Relaxed point defects in Ga2SbAs (Pmc21)

Each is one defect in a periodic cell, named by the atoms that it adds and removes. Nearby atoms may have rearranged, and its site needn't be the most stable one. Unless it was free, the lattice is the bulk crystal's, which may come from another functional.

One interstitial Sb atom (As12Ga24Sb13, charge +1), relaxed in r2SCAN:
49
Lattice="0 7.2009 -6.8593 0 7.2009 6.8593 12.4738 0 0" pbc="T T T"
As 2.064 5.916 -4.414
Sb 4.29 9.672 -4.426
As 6.207 6.065 -4.299
As 10.351 6.074 -4.273
Sb 8.28 9.622 -4.315
Sb 12.461 9.595 -4.251
Ga 2.293 8.229 -3.728
Ga 4.159 4.887 -3.555
Ga 8.276 4.935 -3.506
Ga 12.416 4.926 -3.496
Ga 6.246 8.31 -3.316
Ga 10.296 8.322 -3.301
Sb 0.536 7.861 -1.587
As 3.132 7.827 -1.328
As 2.05 1.127 -0.897
As 6.268 1.108 -0.913
As 10.328 1.199 -0.859
Sb 4.217 4.665 -0.921
Sb 8.256 4.834 -0.874
As 6.205 8.386 -0.854
Sb 8.274 12.039 -0.854
Sb 4.141 12.053 -0.921
Sb 12.362 12.083 -0.897
Sb 12.402 4.831 -0.825
As 10.06 8.402 -0.818
Ga 4.203 2.185 -0.183
Ga 12.45 2.238 -0.075
Ga 8.257 2.332 -0.089
Ga 4.187 9.591 -0.073
Ga 8.125 9.571 -0.02
Ga 12.049 9.653 0.011
Ga 2.028 13.238 -0.004
Ga 2.188 5.922 0.096
Ga 6.197 6.117 0.068
Ga 10.277 6.14 0.115
Ga 6.218 13.307 0.089
Ga 10.322 13.366 0.105
As 6.228 6.06 2.538
Sb 4.141 9.572 2.545
As 10.349 6.048 2.579
As 2.062 6.063 2.551
Sb 8.278 9.619 2.593
Sb 12.405 9.596 2.59
Ga 12.446 4.945 3.325
Ga 4.151 4.958 3.311
Ga 8.274 4.916 3.361
Ga 2.049 8.329 3.476
Ga 6.228 8.296 3.489
Ga 10.339 8.303 3.535

One interstitial Sb atom (As12Ga24Sb13, charge +3), loosely relaxed in r2SCAN:
49
Lattice="0 7.2009 -6.8593 0 7.2009 6.8593 12.4738 0 0" pbc="T T T"
As 2.061 5.993 -4.272
As 6.221 6 -4.282
As 10.376 6.022 -4.281
Sb 0.087 9.557 -4.274
Sb 4.151 9.579 -4.305
Sb 8.194 9.557 -4.269
Ga 8.311 4.87 -3.561
Ga 4.139 4.869 -3.503
Ga 12.438 4.866 -3.549
Ga 10.379 8.291 -3.373
Ga 2.186 8.197 -3.274
Ga 6.098 8.196 -3.273
As 2.195 1.089 -0.911
As 6.095 1.089 -0.924
Sb 4.123 4.831 -0.871
Sb 0.029 4.862 -0.878
Sb 8.248 4.858 -0.882
As 10.37 8.567 -0.928
Sb 4.139 11.988 -0.855
As 10.385 1.232 -0.811
As 2.053 8.381 -0.841
As 6.215 8.372 -0.843
Sb 8.29 12.083 -0.838
Sb 12.466 12.087 -0.844
Ga 0.237 2.237 -0.126
Ga 8.067 2.226 -0.134
Ga 4.146 2.331 -0.079
Ga 4.143 9.5 -0.083
Ga 0.009 9.574 -0.094
Ga 8.255 9.567 -0.089
Ga 10.375 6.365 -0.005
Ga 2.099 6.142 0.133
Ga 6.17 6.128 0.125
Ga 2.095 13.273 0.117
Ga 6.183 13.277 0.107
Ga 10.381 13.327 0.121
Sb 10.371 3.65 1.029
Sb 0.022 9.555 2.546
Sb 4.142 9.584 2.541
As 2.11 6.038 2.576
As 6.187 6.023 2.567
As 10.382 6.047 2.555
Sb 8.258 9.555 2.55
Ga 0.067 4.94 3.388
Ga 4.147 4.883 3.377
Ga 8.226 4.934 3.395
Ga 2.108 8.29 3.489
Ga 6.176 8.276 3.478
Ga 10.381 8.442 3.546

One interstitial Sb atom (As12Ga24Sb13, charge -1), loosely relaxed in r2SCAN:
49
Lattice="0 7.2009 -6.8593 0 7.2009 6.8593 12.4738 0 0" pbc="T T T"
As 10.316 5.934 -4.257
As 6.352 6.039 -4.309
As 2.065 6.057 -4.293
Sb 4.332 9.398 -4.332
Sb 12.278 9.393 -4.254
Sb 8.343 9.607 -4.261
Ga 4.244 5.053 -3.551
Ga 8.291 4.761 -3.466
Ga 12.449 4.917 -3.496
Ga 2.071 8.394 -3.511
Ga 10.261 8.137 -3.28
Ga 6.365 8.223 -3.274
As 2.059 8.643 -1.076
As 6.222 1.201 -0.89
Sb 4.138 4.88 -0.941
Sb 8.303 12.031 -0.858
As 10.36 1.201 -0.846
As 2.044 1.258 -0.768
Sb 8.256 4.841 -0.819
Sb 12.431 4.886 -0.845
As 6.216 8.379 -0.807
As 10.345 8.387 -0.827
Sb 4.138 12.095 -0.823
Sb 12.385 12.094 -0.808
Ga 2.038 6.345 -0.252
Ga 8.281 2.323 -0.061
Ga 4.17 2.365 -0.097
Ga 4.142 9.575 -0.053
Ga 12.438 9.56 -0.104
Ga 12.422 2.362 -0.013
Ga 8.285 9.523 -0.038
Ga 10.342 6.134 0.115
Ga 2.03 13.348 0.088
Ga 6.245 13.36 0.075
Ga 10.319 13.358 0.141
Ga 6.171 6.117 0.164
Sb 2.999 6.807 2.094
As 1.927 4.445 2.385
As 6.273 5.939 2.633
As 10.428 6.05 2.581
Sb 8.306 9.481 2.592
Sb 12.427 9.621 2.559
Sb 4.229 9.774 2.607
Ga 4.228 4.653 3.447
Ga 8.391 4.931 3.358
Ga 12.314 4.745 3.451
Ga 6.193 8.235 3.503
Ga 10.408 8.279 3.547
Ga 2.065 8.597 3.652

One interstitial Sb atom (As12Ga24Sb13, charge -3), loosely relaxed in r2SCAN:
49
Lattice="0 7.2009 -6.8593 0 7.2009 6.8593 12.4738 0 0" pbc="T T T"
As 2.036 6.038 -4.359
Sb 8.392 9.068 -4.375
As 6.201 5.838 -4.267
As 10.49 5.92 -4.283
Sb 4.119 9.451 -4.334
Sb 12.468 9.561 -4.33
Ga 4.026 4.802 -3.594
Ga 0.078 4.814 -3.53
Ga 8.374 4.816 -3.525
Ga 6.199 8.1 -3.405
Ga 2.042 8.241 -3.36
Ga 10.55 8.15 -3.294
As 10.493 1.056 -0.983
As 6.283 8.289 -0.951
As 6.282 1.039 -0.882
As 2.116 1.075 -0.934
Sb 0.09 4.74 -0.886
Sb 4.196 4.729 -0.934
Sb 8.38 4.696 -0.884
As 2.14 8.263 -0.878
As 10.483 8.252 -0.851
Sb 0.079 11.92 -0.91
Sb 4.279 11.948 -0.908
Sb 8.468 11.932 -0.808
Ga 8.367 9.392 -0.152
Ga 8.396 2.098 -0.125
Ga 0.04 2.206 -0.135
Ga 4.195 2.209 -0.133
Ga 0.092 9.415 -0.102
Ga 4.211 9.443 -0.046
Ga 2.168 13.222 0.012
Ga 2.168 6.01 0.134
Ga 6.284 6.003 0.068
Ga 10.461 5.979 0.077
Ga 6.356 13.205 0.14
Ga 10.517 13.236 0.101
As 5.231 6.797 2.172
Sb 6.906 4.242 2.323
As 10.548 6.081 2.536
Sb 8.383 9.516 2.493
Sb 0.197 9.554 2.52
As 2.066 5.903 2.588
Sb 4.318 9.53 2.579
Ga 4.284 4.805 3.31
Ga 0.01 4.875 3.32
Ga 2.225 8.198 3.429
Ga 10.569 8.358 3.382
Ga 8.446 5.748 3.675
Ga 6.954 7.647 3.684

One interstitial Sb atom (As12Ga24Sb13, charge +2, atomic moments summing to 0.6 μB), loosely relaxed in r2SCAN:
49
Lattice="0 7.2009 -6.8593 0 7.2009 6.8593 12.4738 0 0" pbc="T T T"
As 2.072 6.023 -4.282
As 6.219 6.017 -4.288
As 10.381 6.029 -4.285
Sb 0.077 9.568 -4.267
Sb 4.152 9.597 -4.311
Sb 8.206 9.581 -4.252
Ga 8.311 4.88 -3.565
Ga 4.138 4.884 -3.512
Ga 12.452 4.885 -3.55
Ga 10.382 8.299 -3.368
Ga 2.176 8.23 -3.28
Ga 6.111 8.22 -3.288
As 2.179 1.096 -0.915
As 6.1 1.089 -0.917
Sb 0.009 4.831 -0.875
Sb 4.123 4.825 -0.874
Sb 8.256 4.835 -0.889
As 10.375 8.536 -0.917
Sb 4.136 11.971 -0.857
Sb 0.001 12.063 -0.853
Sb 8.284 12.066 -0.854
As 10.379 1.176 -0.826
As 2.055 8.357 -0.838
As 6.218 8.356 -0.847
Ga 0.171 2.189 -0.118
Ga 8.115 2.182 -0.127
Ga 4.14 2.321 -0.089
Ga 4.143 9.478 -0.08
Ga 0.014 9.557 -0.086
Ga 8.26 9.559 -0.094
Ga 2.082 6.113 0.131
Ga 6.179 6.111 0.124
Ga 10.363 6.343 0.057
Ga 2.099 13.277 0.106
Ga 6.182 13.269 0.099
Ga 10.382 13.297 0.104
Sb 10.36 3.651 1.011
Sb 4.146 9.588 2.545
As 2.093 6.038 2.579
As 6.195 6.043 2.57
As 10.377 6.147 2.597
Sb 0.01 9.582 2.559
Sb 8.288 9.579 2.552
Ga 4.148 4.9 3.371
Ga 0.018 4.961 3.376
Ga 8.264 4.971 3.378
Ga 2.098 8.298 3.484
Ga 6.203 8.303 3.48
Ga 10.389 8.428 3.569

One interstitial Sb atom (As12Ga24Sb13, charge -2, atomic moments summing to 0.5 μB), relaxed in r2SCAN:
49
Lattice="0 7.2009 -6.8593 0 7.2009 6.8593 12.4738 0 0" pbc="T T T"
As 2.04 6.046 -4.352
Sb 8.451 9.064 -4.363
As 6.187 5.837 -4.269
As 10.464 5.906 -4.265
Sb 0.055 9.534 -4.32
Sb 4.21 9.484 -4.339
Ga 4.02 4.765 -3.632
Ga 0.068 4.82 -3.536
Ga 8.33 4.808 -3.484
Ga 6.267 8.094 -3.416
Ga 2.123 8.249 -3.352
Ga 10.597 8.129 -3.281
As 10.519 1.042 -0.963
Sb 4.153 4.73 -0.971
As 6.274 8.399 -0.977
As 6.296 1.033 -0.878
As 2.14 1.097 -0.922
Sb 0.057 4.733 -0.893
As 2.143 8.263 -0.881
Sb 0.074 11.928 -0.879
Sb 4.235 11.979 -0.916
Sb 8.338 4.708 -0.791
As 10.495 8.259 -0.837
Sb 8.447 11.913 -0.797
Ga 8.422 2.059 -0.117
Ga 0.06 2.209 -0.122
Ga 4.226 2.225 -0.133
Ga 6.176 6.141 -0.077
Ga 0.103 9.42 -0.09
Ga 8.394 9.39 -0.108
Ga 4.168 9.484 -0.056
Ga 2.151 13.25 0.029
Ga 2.136 6.004 0.105
Ga 10.457 5.993 0.095
Ga 6.344 13.199 0.135
Ga 10.493 13.225 0.118
Sb 6.96 4.238 2.132
As 5.289 6.677 2.177
Sb 8.404 9.499 2.535
Sb 0.209 9.551 2.531
As 1.983 5.945 2.567
As 10.545 6.06 2.551
Sb 4.372 9.481 2.563
Ga 4.069 4.836 3.292
Ga 12.461 4.835 3.354
Ga 2.25 8.223 3.447
Ga 10.597 8.334 3.409
Ga 8.427 5.694 3.666
Ga 6.973 7.622 3.697

One interstitial Ga atom (As12Ga25Sb12, charge +3), loosely relaxed in r2SCAN:
49
Lattice="0 7.2009 -6.8593 0 7.2009 6.8593 12.4738 0 0" pbc="T T T"
Ga 9.512 7.863 -5.576
As 2.151 6.045 -4.286
As 6.223 6.031 -4.306
Sb 0.015 9.562 -4.3
Sb 4.128 9.598 -4.302
As 10.405 5.977 -4.224
Sb 8.211 9.617 -4.188
Ga 0.156 4.876 -3.502
Ga 4.186 4.854 -3.508
Ga 8.253 4.889 -3.516
Ga 6.127 8.245 -3.311
Ga 2.092 8.286 -3.319
Ga 10.488 8.341 -3.132
As 10.438 1.215 -0.971
As 2.1 1.17 -0.856
As 6.185 1.16 -0.888
Sb 0.029 4.842 -0.866
Sb 4.164 4.821 -0.878
Sb 8.314 4.948 -0.875
As 2.09 8.362 -0.861
As 6.192 8.365 -0.856
Sb 0.171 11.984 -0.885
Sb 4.173 12.023 -0.865
Sb 8.247 11.98 -0.91
As 10.4 8.398 -0.73
Ga 8.193 2.432 -0.299
Ga 0.054 2.318 -0.094
Ga 4.144 2.334 -0.074
Ga 4.14 9.514 -0.073
Ga 8.253 9.476 -0.083
Ga 10.459 13.088 -0.136
Ga 0.056 9.491 -0.049
Ga 2.11 6.112 0.094
Ga 6.188 6.127 0.092
Ga 10.443 6.095 0.091
Ga 6.22 13.329 0.092
Ga 2.155 13.352 0.124
As 6.221 6.03 2.548
Sb 8.235 9.587 2.549
As 2.102 6.03 2.56
As 10.452 6.015 2.552
Sb 0.018 9.577 2.59
Sb 4.12 9.56 2.558
Ga 0.057 4.885 3.335
Ga 8.34 5.058 3.319
Ga 10.348 8.311 3.337
Ga 4.162 4.893 3.361
Ga 2.079 8.267 3.542
Ga 6.183 8.281 3.502

One interstitial Ga atom (As12Ga25Sb12, charge +1), relaxed in r2SCAN:
49
Lattice="0 7.2009 -6.8593 0 7.2009 6.8593 12.4738 0 0" pbc="T T T"
As 10.397 5.928 -4.351
As 2.081 6.029 -4.306
As 6.232 6.031 -4.302
Sb 0.015 9.548 -4.33
Sb 8.289 9.55 -4.336
Sb 4.145 9.576 -4.323
Ga 0.019 4.858 -3.539
Ga 4.159 4.899 -3.54
Ga 8.298 4.862 -3.539
Ga 10.385 8.163 -3.419
Ga 2.092 8.281 -3.352
Ga 6.21 8.288 -3.355
Ga 10.396 10.788 -2.379
As 2.081 1.191 -0.888
As 6.231 1.183 -0.885
As 10.396 1.173 -0.884
Sb 0.008 4.836 -0.895
Sb 4.156 4.821 -0.907
Sb 8.298 4.834 -0.896
As 2.1 8.369 -0.889
As 6.217 8.372 -0.892
As 10.393 8.366 -0.888
Sb 0.07 12.046 -0.878
Sb 4.162 12.032 -0.902
Sb 8.248 12.043 -0.869
Ga 4.155 2.321 -0.107
Ga 8.317 2.315 -0.136
Ga 12.472 2.318 -0.129
Ga 0.041 9.489 -0.087
Ga 4.16 9.516 -0.104
Ga 8.275 9.489 -0.084
Ga 2.099 6.111 0.035
Ga 6.213 6.115 0.036
Ga 10.398 13.302 0.042
Ga 10.39 6.068 0.082
Ga 2.139 13.36 0.095
Ga 6.181 13.354 0.102
As 2.153 6.074 2.504
As 6.175 6.073 2.503
Sb 4.16 9.598 2.536
As 10.4 5.98 2.572
Sb 0 9.541 2.552
Sb 8.312 9.543 2.555
Ga 0.149 4.922 3.288
Ga 4.162 4.89 3.316
Ga 8.191 4.923 3.296
Ga 2.096 8.312 3.496
Ga 6.219 8.309 3.498
Ga 10.394 8.263 3.505

One Sb vacancy (As24Ga48Sb23, charge +3), relaxed in r2SCAN:
95
Lattice="0 -14.4018 0 12.4738 -7.2009 0 0 -7.2009 13.7185" pbc="T T T"
Ga 10.349 -15.489 0.046
Ga 2.11 -8.289 0.046
Ga 2.072 -15.553 0.053
Ga 6.223 -15.506 0.084
Ga 10.394 -8.353 0.051
Ga 6.24 -8.305 0.083
Sb 8.364 -19.159 2.515
As 2.05 -15.613 2.532
As 10.338 -15.524 2.524
Sb 4.102 -11.956 2.515
Sb 8.27 -12.016 2.54
As 10.415 -8.41 2.53
As 2.125 -8.323 2.524
Sb 4.198 -4.818 2.54
As 6.221 -15.555 2.556
Sb 12.471 -12.02 2.552
As 6.24 -8.353 2.555
Ga 4.179 -16.714 3.358
Ga 8.286 -16.658 3.397
Ga 4.177 -9.456 3.401
Ga 8.286 -9.509 3.359
Ga 12.469 -9.527 3.4
Ga 12.469 -16.184 3.482
Ga 6.195 -13.295 3.517
Ga 10.369 -13.247 3.521
Ga 6.273 -6.095 3.521
Ga 2.099 -6.046 3.522
Ga 10.044 -20.735 3.669
Ga 2.428 -13.537 3.671
Sb 12.47 -23.999 6.025
As 10.361 -20.476 6.048
As 6.231 -20.449 5.985
Sb 4.162 -16.795 5.991
Sb 8.301 -16.788 6.011
Sb 12.469 -16.784 6.013
As 2.107 -13.275 6.049
As 6.238 -13.248 5.982
As 10.389 -13.246 5.989
Sb 4.163 -9.586 6.016
Sb 8.304 -9.595 5.993
As 2.08 -6.045 5.989
Ga 12.47 -19.338 6.737
Ga 4.156 -19.322 6.76
Ga 8.271 -19.306 6.796
Ga 4.196 -12.106 6.797
Ga 8.311 -12.122 6.759
Ga 12.471 -12.134 6.754
Ga 6.222 -15.505 6.948
Ga 10.365 -15.502 6.947
Ga 2.095 -8.301 6.948
Ga 6.241 -8.305 6.949
Ga 10.381 -22.764 6.977
Ga 2.082 -15.564 6.977
Sb 12.471 -26.425 9.408
As 6.233 -22.759 9.417
As 10.384 -22.767 9.441
Sb 4.167 -19.217 9.407
Sb 8.305 -19.221 9.433
Sb 12.471 -19.224 9.388
As 2.08 -15.567 9.441
As 6.23 -15.557 9.416
As 10.387 -15.575 9.414
Sb 4.164 -12.019 9.433
Sb 8.302 -12.015 9.406
As 2.077 -8.373 9.415
Ga 8.304 -23.892 10.184
Ga 12.471 -23.896 10.174
Ga 4.164 -16.692 10.184
Ga 8.305 -16.687 10.186
Ga 12.471 -16.69 10.171
Ga 4.161 -9.486 10.187
Ga 2.092 -20.499 10.325
Ga 10.378 -13.3 10.321
Ga 6.231 -20.499 10.372
Ga 10.391 -20.492 10.355
Ga 2.079 -13.292 10.355
Ga 6.241 -13.298 10.37
Sb 8.293 -23.975 12.834
As 2.122 -20.483 12.832
As 6.242 -20.448 12.848
As 10.398 -20.429 12.833
Sb 4.172 -16.772 12.835
Sb 8.301 -16.784 12.837
Sb 12.472 -16.809 12.825
As 10.35 -13.283 12.829
As 2.076 -13.228 12.833
As 6.232 -13.247 12.847
Sb 4.166 -9.583 12.837
Sb 12.468 -23.919 12.861
Ga 12.472 -26.518 13.098
Ga 4.178 -19.295 13.584
Ga 8.314 -19.312 13.61
Ga 12.472 -19.326 13.625
Ga 4.157 -12.111 13.61
Ga 8.294 -12.095 13.584

Sb in place of one Ga atom (As24Ga47Sb25, charge +2), loosely relaxed in r2SCAN:
96
Lattice="0 -14.4018 0 12.4738 -7.2009 0 0 -7.2009 13.7185" pbc="T T T"
Ga 2.076 -15.527 0.109
Ga 6.241 -15.511 0.103
Ga 10.333 -15.457 0.133
Sb 2.077 -8.331 0.081
Ga 6.294 -8.257 0.133
Ga 10.388 -8.311 0.103
Sb 8.323 -19.215 2.568
As 2.079 -15.555 2.577
As 6.235 -15.558 2.57
As 10.373 -15.545 2.588
Sb 0.002 -12.036 2.582
Sb 4.16 -12.038 2.581
Sb 8.313 -12.015 2.569
Sb 12.458 -12.009 2.582
As 10.397 -8.358 2.57
As 6.26 -8.343 2.587
Sb 4.179 -4.808 2.583
As 2.079 -8.377 2.741
Ga 4.158 -16.671 3.351
Ga 8.301 -16.692 3.355
Ga 12.397 -16.73 3.376
Ga 4.239 -9.53 3.373
Ga 8.335 -9.492 3.354
Ga 0.002 -2.269 3.353
Ga 10.386 -20.5 3.527
Ga 2.081 -13.299 3.542
Ga 6.252 -13.299 3.529
Ga 10.384 -13.281 3.539
Ga 6.254 -6.079 3.541
Ga 2.082 -6.017 3.541
Sb 12.466 -23.986 5.998
As 6.244 -20.443 6.007
As 10.391 -20.445 5.997
Sb 4.164 -16.783 5.995
Sb 8.316 -16.784 5.996
Sb 12.469 -16.787 6.018
As 2.08 -13.245 6.011
As 6.243 -13.243 5.997
As 10.39 -13.242 6.006
Sb 4.163 -9.585 6.015
Sb 8.314 -9.583 5.995
As 2.08 -6.038 6.011
Ga 4.167 -19.312 6.764
Ga 8.318 -19.312 6.776
Ga 12.469 -19.329 6.766
Ga 4.163 -12.126 6.767
Ga 8.314 -12.111 6.775
Ga 12.464 -12.112 6.766
Ga 10.387 -22.709 6.942
Ga 2.077 -15.52 6.93
Ga 6.24 -15.508 6.942
Ga 10.383 -15.505 6.954
Ga 2.078 -8.308 6.954
Ga 6.245 -8.305 6.953
As 6.238 -22.755 9.43
As 10.383 -22.748 9.42
Sb 0.001 -19.23 9.42
Sb 4.162 -19.231 9.418
Sb 8.317 -19.215 9.425
Sb 12.463 -19.203 9.419
As 10.392 -15.553 9.43
As 2.079 -15.548 9.419
As 6.247 -15.547 9.42
Sb 4.174 -12.001 9.42
Sb 8.32 -12.015 9.425
As 2.079 -8.353 9.428
Ga 12.472 -23.886 10.115
Ga 4.162 -16.687 10.116
Ga 8.314 -23.889 10.198
Ga 8.32 -16.687 10.199
Ga -0.001 -9.473 10.201
Ga 4.161 -9.472 10.202
Ga 2.082 -13.269 10.308
Ga 2.082 -20.488 10.372
Ga 6.246 -20.49 10.375
Ga 10.395 -20.484 10.371
Ga 6.243 -13.284 10.372
Ga 10.392 -13.289 10.376
Sb 12.321 -24.065 12.803
Sb 8.316 -23.985 12.848
As 2.08 -20.47 12.849
As 10.377 -20.429 12.849
Sb 4.311 -16.866 12.803
Sb 8.316 -16.784 12.849
Sb 12.47 -16.767 12.849
As 6.255 -13.228 12.849
As 2.079 -13.089 12.818
Sb 4.162 -9.564 12.85
As 6.243 -20.447 12.853
As 10.391 -13.247 12.854
Ga 0.01 -19.399 13.676
Ga 4.148 -19.399 13.675
Ga 8.304 -19.304 13.651
Ga 12.402 -19.27 13.671
Ga 4.228 -12.069 13.672
Ga 8.327 -12.103 13.651

Ga in place of one Sb atom (As24Ga49Sb23, charge -2), relaxed in r2SCAN:
96
Lattice="0 -14.4018 0 12.4738 -7.2009 0 0 -7.2009 13.7185" pbc="T T T"
Ga 2.079 -15.499 0.108
Ga 6.236 -15.522 0.092
Ga 10.409 -15.527 0.108
Ga 2.056 -8.326 0.107
Ga 6.23 -8.321 0.092
Ga 10.388 -8.299 0.107
Ga 12.472 -19.341 0.152
Sb 8.338 -19.247 2.579
As 6.234 -15.564 2.571
As 10.413 -15.582 2.584
As 2.084 -15.527 2.584
Ga -0.001 -12.039 2.577
Sb 4.137 -12.046 2.579
Sb 8.325 -12.028 2.57
As 2.059 -8.38 2.583
As 6.238 -8.363 2.571
As 10.385 -8.329 2.583
Sb 0.001 -4.82 2.572
Sb 4.15 -4.825 2.571
Ga 0.002 -9.711 3.245
Ga 4.141 -16.688 3.327
Ga 8.322 -16.706 3.317
Ga 4.153 -9.505 3.317
Ga 8.332 -9.489 3.327
Ga 0 -2.271 3.323
Ga 10.57 -20.395 3.455
Ga 6.234 -13.288 3.506
Ga 10.399 -13.316 3.51
Ga 1.905 -13.191 3.455
Ga 2.079 -6.115 3.51
Ga 6.244 -6.086 3.506
Sb 12.472 -16.793 5.944
Sb 12.472 -23.987 5.99
As 6.238 -20.451 5.994
As 10.395 -20.452 5.973
Sb 4.154 -16.789 5.988
Sb 8.318 -16.795 5.986
As 2.079 -13.251 5.973
As 10.395 -13.259 5.996
As 6.235 -13.25 5.994
Sb 4.151 -9.594 5.986
Sb 8.316 -9.588 5.988
As 2.079 -6.057 5.996
Ga 4.155 -19.322 6.773
Ga 8.331 -19.331 6.771
Ga 12.472 -19.318 6.767
Ga 4.14 -12.13 6.771
Ga 8.316 -12.121 6.772
Ga -0.001 -4.918 6.778
Ga 10.391 -22.7 6.946
Ga 2.076 -15.498 6.945
Ga 6.239 -15.522 6.942
Ga 10.412 -15.538 6.94
Ga 2.053 -8.337 6.941
Ga 6.228 -8.321 6.943
As 6.236 -22.766 9.427
As 10.396 -22.771 9.426
Sb 0 -19.224 9.43
Sb 4.152 -19.224 9.425
Sb 8.316 -19.222 9.426
As 2.075 -15.569 9.426
As 6.236 -15.565 9.426
As 10.395 -15.56 9.423
Sb 0 -12.026 9.427
Sb 4.16 -12.02 9.427
Sb 8.323 -12.024 9.425
As 2.076 -8.358 9.424
Ga 8.319 -23.895 10.216
Ga 0 -16.69 10.244
Ga 4.155 -16.693 10.216
Ga 8.321 -16.69 10.211
Ga 0 -9.496 10.213
Ga 4.153 -9.489 10.212
Ga 2.08 -20.5 10.406
Ga 6.237 -20.494 10.379
Ga 10.397 -20.501 10.382
Ga 2.079 -13.299 10.38
Ga 6.24 -13.294 10.38
Ga 10.396 -13.3 10.406
Sb 8.32 -23.998 12.865
Sb 12.471 -24.039 12.877
As 6.238 -20.453 12.855
As 10.396 -20.459 12.858
As 2.062 -20.432 12.867
Sb 4.149 -16.797 12.865
Sb 8.318 -16.792 12.859
Sb 12.472 -16.783 12.864
As 2.078 -13.258 12.857
As 6.235 -13.252 12.856
As 10.411 -13.232 12.867
Sb 4.15 -9.592 12.859
Ga 8.317 -19.326 13.636
Ga -0.001 -12.119 13.637
Ga 4.154 -12.125 13.637
Ga 4.151 -19.336 13.653
Ga 8.32 -12.135 13.653

Ga in place of one As atom (As23Ga49Sb24, charge -2), relaxed in r2SCAN:
96
Lattice="0 -14.4018 0 12.4738 -7.2009 0 0 -7.2009 13.7185" pbc="T T T"
Ga 2.078 -15.501 0.101
Ga 6.234 -15.505 0.093
Ga 10.41 -15.525 0.111
Ga 6.217 -8.323 0.111
Ga 10.393 -8.306 0.094
Ga 2.077 -8.261 0.169
Sb 8.309 -19.221 2.579
Sb 12.449 -19.206 2.592
As 6.231 -15.56 2.568
As 10.364 -15.585 2.587
As 2.079 -15.548 2.581
Sb 4.18 -12.001 2.592
Sb 8.325 -12.019 2.578
Ga 2.078 -8.362 2.56
As 6.265 -8.384 2.586
As 10.398 -8.364 2.569
Sb 0.041 -4.815 2.589
Sb 4.12 -4.811 2.586
Ga 4.165 -16.691 3.331
Ga 8.297 -16.686 3.333
Ga 8.334 -9.485 3.335
Ga 12.469 -9.493 3.33
Ga 0.056 -9.43 3.296
Ga 4.104 -9.426 3.3
Ga 10.397 -20.507 3.506
Ga 2.08 -13.267 3.505
Ga 6.236 -13.302 3.505
Ga 10.418 -13.3 3.5
Ga 2.083 -6.19 3.547
Ga 6.217 -6.098 3.498
As 6.231 -20.45 5.993
As 10.392 -20.442 5.991
Sb 0 -16.783 5.994
Sb 4.159 -16.78 5.994
Sb 8.314 -16.784 5.994
Sb 12.456 -16.787 5.975
As 10.401 -13.25 5.995
As 2.079 -13.232 5.999
As 6.241 -13.241 5.99
Sb 4.173 -9.586 5.977
Sb 8.316 -9.582 5.996
As 2.08 -6.02 6.028
Ga 4.153 -19.315 6.793
Ga 8.308 -19.319 6.774
Ga 12.466 -19.293 6.776
Ga 4.164 -12.093 6.777
Ga 8.322 -12.117 6.775
Ga 0.004 -4.915 6.793
Ga 10.392 -22.708 6.946
Ga 6.237 -15.506 6.946
Ga 2.075 -8.318 6.93
Ga 2.077 -15.503 6.953
Ga 10.403 -15.52 6.96
Ga 6.223 -8.318 6.96
Sb 12.469 -26.414 9.434
As 10.391 -22.752 9.424
As 6.238 -22.747 9.441
Sb 4.166 -19.212 9.435
Sb 8.321 -19.214 9.432
Sb 12.47 -19.217 9.421
As 2.079 -15.556 9.43
As 6.239 -15.551 9.423
As 10.392 -15.548 9.442
Sb 4.166 -12.016 9.421
Sb 8.314 -12.014 9.433
As 2.078 -8.352 9.424
Ga 8.317 -23.882 10.213
Ga 12.463 -23.888 10.221
Ga 4.171 -16.687 10.221
Ga 8.316 -16.681 10.213
Ga 0.004 -9.484 10.212
Ga 4.155 -9.483 10.21
Ga 2.081 -20.488 10.39
Ga 6.242 -20.482 10.399
Ga 10.401 -20.49 10.398
Ga 2.082 -13.271 10.367
Ga 6.235 -13.289 10.398
Ga 10.395 -13.282 10.399
Sb 0.028 -16.763 12.847
Sb 4.129 -16.763 12.846
As 2.079 -13.239 12.813
Sb 8.319 -23.977 12.858
As 2.079 -20.431 12.872
As 6.24 -20.432 12.873
As 10.404 -20.447 12.877
Sb 8.31 -16.776 12.858
As 6.228 -13.245 12.877
As 10.392 -13.232 12.873
Sb 0.001 -9.581 12.862
Sb 4.156 -9.58 12.858
Ga 8.324 -19.307 13.647
Ga 8.307 -12.107 13.648
Ga 12.47 -26.488 13.659
Ga 4.159 -19.286 13.66
Ga 0.022 -12.116 13.657
Ga 4.134 -12.114 13.655
